Computed properties of Po3AsP (P2/m)

Po3AsP was built from Po3Bi2 (R-3m; itself a constructed crystal) by replacing Bi by P, then making a 1 + 1 superlattice of P and As (11-20) planes.

The geometry is from r2SCAN+D3(BJ) (VASP, 450 eV cutoff) under symmetry constraints.

Computing times, on virtual CPUs of a shared Intel Xeon server
Method | k-points | One run
r2SCAN+D3(BJ) (VASP) | 6×4×3 | 3.6 min on 4 CPUs
r2SCAN+D4 (VASP) | 6×4×3 | 7.4 min on 2 CPUs
MVS (VASP) | 6×4×3 | 7.8 min on 2 CPUs
HSE06+D3(BJ) (VASP) | 3×2×2 | 5.6 min on 12 CPUs
One run is the wall time to compute the 10-atom cell from scratch, at fixed geometry with those k-points, plus any analysis of its bands, orbitals and charges, which differs between methods.

The formation energy's elemental references include orthorhombic P.

Method | Formation energy (eV/atom) | Volume per atom (Å³)
r2SCAN+D3(BJ) | 0.183 | 28.77

It has no band gap in r2SCAN+D3(BJ).

In r2SCAN+D3(BJ) it is unstable against its elements.

The crystal is monoclinic, P2/m (No. 10), with a = 7.146 Å, b = 4.117 Å, c = 10.037 Å, β = 103.0°. Its sites are As 2m (0.393, 0, 0.1909); P 2n (0.106, 1/2, 0.8142); Po 1a (0, 0, 0), 1e (1/2, 1/2, 0), 2m (0.213, 0, 0.6504), 2n (0.268, 1/2, 0.3592).